Relaxed surfaces of IrRhCu2 (P4mm)

Miller indices refer to the conventional cell with roughly a = 2.7 Å, c = 7.2 Å. A slab's termination, or an adsorbate's site, needn't be the most stable one. Unless it was free, the lattice is the bulk crystal's, which may come from another functional.

A (001) slab (4 Cu, 2 Ir and 2 Rh atoms), relaxed in r2SCAN with the first 4 atoms held:
8
Lattice="2.6994 0 0 0 2.6994 0 0 0 26.8329" pbc="T T F"
Rh 1.35 1.35 10.808
Cu 0 0 12.617
Cu 1.35 1.35 14.216
Ir 0 0 16.04
Cu 1.35 1.35 7.244
Ir 0 0 8.986
Rh 1.35 1.35 17.855
Cu 0 0 19.593

A (102) slab (14 Cu, 7 Ir and 7 Rh atoms), relaxed in r2SCAN with the first 12 atoms held:
28
Lattice="2.6994 0 0 0 8.8764 0 0 0 27.2953" pbc="T T F"
Cu 1.35 0.062 11.455
Ir 0 2.331 11.494
Rh 1.35 4.592 11.525
Cu 0 6.849 11.554
Ir 0 0.689 13.636
Cu 1.35 7.297 13.598
Rh 1.35 2.95 13.668
Cu 0 5.207 13.697
Cu 1.35 5.655 15.741
Rh 1.35 1.308 15.811
Cu 0 3.565 15.84
Ir 0 7.924 15.779
Cu 1.35 3.267 7.208
Cu 0 1.127 7.301
Ir 0 5.543 7.25
Rh 1.35 7.785 7.274
Cu 1.35 1.668 9.312
Ir 0 3.94 9.357
Rh 1.35 6.222 9.386
Cu 0 8.457 9.415
Cu 1.35 4.028 17.834
Rh 1.35 8.569 17.945
Cu 0 1.948 17.983
Ir 0 6.292 17.952
Cu 1.35 2.483 20.003
Ir 0 4.674 19.976
Cu 0 0.354 20.069
Rh 1.35 6.923 20.093

A (103) slab (14 Cu, 7 Ir and 7 Rh atoms), relaxed in r2SCAN with the first 10 atoms held:
28
Lattice="2.6994 0 0 0 10.7343 0 0 0 26.4228" pbc="T T F"
Ir 0 0.57 11.204
Rh 1.35 2.779 11.687
Cu 0 4.985 12.165
Cu 1.35 7.052 12.486
Ir 0 9.268 12.976
Rh 1.35 0.742 13.458
Cu 0 2.948 13.937
Cu 1.35 5.016 14.257
Ir 0 7.231 14.748
Rh 1.35 9.44 15.23
Cu 1.35 2.478 7.272
Ir 0 4.642 7.706
Rh 1.35 6.808 8.19
Cu 0 8.971 8.625
Cu 1.35 0.337 8.919
Ir 0 2.551 9.436
Rh 1.35 4.807 9.928
Cu 0 7.008 10.404
Cu 1.35 9.088 10.697
Cu 0 0.904 15.729
Cu 1.35 2.981 15.973
Ir 0 5.19 16.536
Rh 1.35 7.444 16.988
Cu 0 9.655 17.51
Cu 1.35 1.019 17.807
Ir 0 3.17 18.186
Rh 1.35 5.325 18.759
Cu 0 7.535 19.132
